Relaxed structures: P-3m1 PtTe2(0001) on Fm-3m Cu(110)

5 cells of PtTe2(0001) on 8 of Cu(110), with [1-100] along [001]; the film is strained by +2.0% and −0.1% in the plane and −1.2% along its normal. The learned potential PET-MAD placed the film on the substrate, for up to three pairs of terminations. DFT then relaxed up to 6 Å on each side of the interface, with the rest of the substrate held and the rest of the film rigid, and the same atoms of each slab alone.

The interface (80 Cu, 15 Pt and 30 Te atoms), relaxed in r2SCAN+rVV10:
125
Lattice="0 7.1388 0 -10.0957 -3.5694 0 0 0 40.32" pbc="T T F"
Cu -8.83 -1.787 7.089
Cu -6.306 -1.787 7.089
Cu -8.83 1.783 7.089
Cu -6.306 1.783 7.089
Cu -3.782 1.783 7.089
Cu -1.258 1.783 7.089
Cu -3.782 5.352 7.089
Cu -1.258 5.352 7.089
Cu -10.092 -0.002 8.224
Cu -7.568 -0.002 8.224
Cu -5.044 -0.002 8.224
Cu -2.52 -0.002 8.224
Cu -10.092 3.568 8.224
Cu -7.568 3.568 8.224
Cu -5.044 3.568 8.224
Cu -2.52 3.568 8.224
Cu -8.829 -1.784 9.521
Cu -6.305 -1.785 9.521
Cu -8.829 1.785 9.521
Cu -6.305 1.785 9.521
Cu -3.781 1.785 9.521
Cu -1.257 1.785 9.521
Cu -3.781 5.354 9.521
Cu -1.257 5.354 9.521
Cu -10.094 -3.569 10.756
Cu -10.094 0 10.756
Cu -7.57 0 10.756
Cu -5.046 0 10.756
Cu -2.523 0 10.756
Cu -7.57 3.569 10.756
Cu -5.046 3.569 10.756
Cu -2.523 3.569 10.756
Cu -8.834 -1.785 11.995
Cu -6.31 -1.785 11.995
Cu -8.834 1.785 11.995
Cu -6.31 1.785 11.995
Cu -3.786 1.785 11.995
Cu -1.262 1.785 11.995
Cu -3.786 5.354 11.995
Cu -1.262 5.354 11.995
Cu -10.092 0.001 13.258
Cu -7.574 0.007 13.252
Cu -5.052 -0.002 13.263
Cu -2.522 0.003 13.254
Cu -0.005 0.003 13.253
Cu -7.571 3.567 13.263
Cu -5.048 3.575 13.252
Cu -2.53 3.571 13.257
Cu -8.833 -1.788 14.503
Cu -6.321 -1.781 14.509
Cu -8.839 1.795 14.511
Cu -6.304 1.789 14.509
Cu -3.793 1.781 14.504
Cu -1.263 1.797 14.505
Cu -1.266 5.348 14.503
Cu -3.784 5.365 14.51
Cu -7.577 0.014 15.739
Cu -0.009 0.002 15.749
Cu -5.047 3.584 15.739
Cu -10.09 0.005 15.77
Cu -5.054 -0.007 15.791
Cu -2.519 0.004 15.75
Cu -7.571 3.562 15.79
Cu -2.534 3.573 15.769
Cu -8.832 -1.789 17.006
Cu -6.316 -1.783 17.03
Cu -8.843 1.796 17.045
Cu -6.31 1.786 17.03
Cu -3.793 1.782 17.007
Cu -1.266 1.8 17.017
Cu -1.264 5.349 17.015
Cu -3.784 5.365 17.043
Cu -7.576 0.023 18.181
Cu -2.523 0.034 18.217
Cu -0.009 0.036 18.218
Cu -5.051 3.594 18.182
Cu -5.046 -0.025 18.311
Cu -7.582 3.544 18.31
Cu -0.006 3.549 18.264
Cu -2.526 3.552 18.266
Te -9.33 1.822 20.006
Te -1.269 1.8 19.972
Te -3.305 5.395 20.006
Te -7.331 -1.71 20.085
Te -5.304 1.861 20.083
Pt -9.351 -0.658 21.538
Pt -5.303 -0.646 21.538
Pt -7.325 2.922 21.541
Pt -3.28 2.913 21.533
Pt -1.269 6.477 21.512
Te -9.357 -3.055 22.828
Te -7.331 0.538 22.844
Te -3.27 0.516 22.825
Te -5.296 4.108 22.843
Te -1.266 4.084 22.819
Te -7.33 -1.739 25.345
Te -9.349 1.83 25.345
Te -5.311 1.83 25.345
Te -1.272 1.83 25.345
Te -3.291 5.399 25.345
Pt -9.349 -0.54 26.689
Pt -5.311 -0.54 26.689
Pt -7.33 3.03 26.689
Pt -3.291 3.03 26.689
Pt -1.272 6.599 26.689
Te -9.349 -2.909 28.034
Te -7.33 0.66 28.034
Te -3.291 0.66 28.034
Te -5.311 4.229 28.034
Te -1.272 4.229 28.034
Te -7.333 -1.682 30.648
Te -9.352 1.887 30.648
Te -5.314 1.887 30.648
Te -1.276 1.887 30.648
Te -3.295 5.457 30.648
Pt -9.354 -0.484 31.991
Pt -5.315 -0.484 31.991
Pt -7.335 3.086 31.991
Pt -3.296 3.086 31.991
Pt -1.277 6.655 31.991
Te -9.354 -2.849 33.351
Te -7.335 0.721 33.351
Te -3.296 0.721 33.351
Te -5.316 4.29 33.351
Te -1.277 4.29 33.351

The strained slab of P-3m1 PtTe2(0001) alone (15 Pt and 30 Te atoms), relaxed in r2SCAN+rVV10:
45
Lattice="0 7.1388 0 -10.0957 -3.5694 0 0 0 26.88" pbc="T T F"
Te -7.326 -1.771 6.808
Te -9.345 1.798 6.81
Te -5.307 1.798 6.811
Te -1.268 1.798 6.81
Te -3.288 5.368 6.81
Pt -9.342 -0.569 8.177
Pt -5.305 -0.569 8.177
Pt -7.324 3.002 8.177
Pt -3.285 3.001 8.177
Pt -1.267 6.57 8.177
Te -9.34 -2.942 9.504
Te -7.321 0.628 9.503
Te -3.283 0.628 9.503
Te -5.301 4.197 9.504
Te -1.263 4.197 9.503
Te -7.324 -1.696 12.102
Te -9.343 1.873 12.102
Te -5.305 1.873 12.102
Te -1.267 1.873 12.102
Te -3.286 5.443 12.102
Pt -9.343 -0.496 13.447
Pt -5.305 -0.496 13.447
Pt -7.324 3.073 13.447
Pt -3.286 3.073 13.447
Pt -1.266 6.642 13.447
Te -9.343 -2.866 14.792
Te -7.324 0.703 14.792
Te -3.286 0.703 14.792
Te -5.305 4.273 14.792
Te -1.266 4.273 14.792
Te -7.327 -1.639 17.405
Te -9.346 1.931 17.405
Te -5.308 1.931 17.405
Te -1.27 1.931 17.405
Te -3.289 5.5 17.405
Pt -9.348 -0.441 18.748
Pt -5.31 -0.441 18.748
Pt -1.271 -0.44 18.748
Pt -7.329 3.129 18.748
Pt -3.291 3.129 18.748
Te -9.348 -2.805 20.109
Te -7.329 0.764 20.109
Te -3.291 0.764 20.109
Te -5.31 4.333 20.109
Te -1.272 4.333 20.109
